Relaxed structures: I4/mmm MoSi2(101) on I-4 BPO4(100)

4 cells of MoSi2(101) on 2 of BPO4(100), with [010] along [001]; the film is strained by +4.0% and +2.0% in the plane and −1.3% along its normal. The learned potential PET-MAD placed the film on the substrate, for up to three pairs of terminations. DFT then relaxed up to 6 Å on each side of the interface, with the rest of the substrate held and the rest of the film rigid, and the same atoms of each slab alone.

The strained slab of I4/mmm MoSi2(101) alone (16 Mo and 32 Si atoms), relaxed in r2SCAN+rVV10:
48
Lattice="0 6.6485 0 -8.6168 0 0 0 0 24" pbc="T T F"
Si -2.943 1.558 6.856
Si -7.251 3.22 6.856
Si -2.943 4.882 6.856
Si -7.251 6.544 6.856
Mo -0.402 1.558 7.699
Mo -4.71 3.22 7.699
Mo -0.402 4.882 7.699
Mo -4.71 6.544 7.699
Si -6.493 1.558 8.587
Si -2.185 3.22 8.587
Si -6.493 4.882 8.587
Si -2.185 6.544 8.587
Si -4.058 1.558 9.536
Si -8.366 3.22 9.536
Si -4.058 4.882 9.536
Si -8.366 6.544 9.536
Mo -1.578 1.558 10.561
Mo -5.887 3.22 10.561
Mo -1.578 4.882 10.561
Mo -5.887 6.544 10.561
Si -7.707 1.558 11.508
Si -3.399 3.22 11.508
Si -7.707 4.882 11.508
Si -3.399 6.544 11.508
Si -5.271 1.559 12.476
Si -0.963 3.221 12.476
Si -5.271 4.883 12.476
Si -0.963 6.545 12.476
Mo -2.786 1.557 13.434
Mo -7.094 3.219 13.434
Mo -2.786 4.881 13.434
Mo -7.094 6.543 13.434
Si -0.299 1.561 14.454
Si -4.608 3.223 14.454
Si -0.299 4.886 14.454
Si -4.608 6.548 14.454
Si -6.489 1.559 15.403
Si -2.18 3.221 15.403
Si -6.489 4.883 15.403
Si -2.18 6.545 15.403
Mo -3.958 1.559 16.3
Mo -8.266 3.221 16.3
Mo -3.958 4.883 16.3
Mo -8.266 6.545 16.3
Si -1.438 1.558 17.088
Si -5.747 3.221 17.088
Si -1.438 4.883 17.088
Si -5.747 6.545 17.088
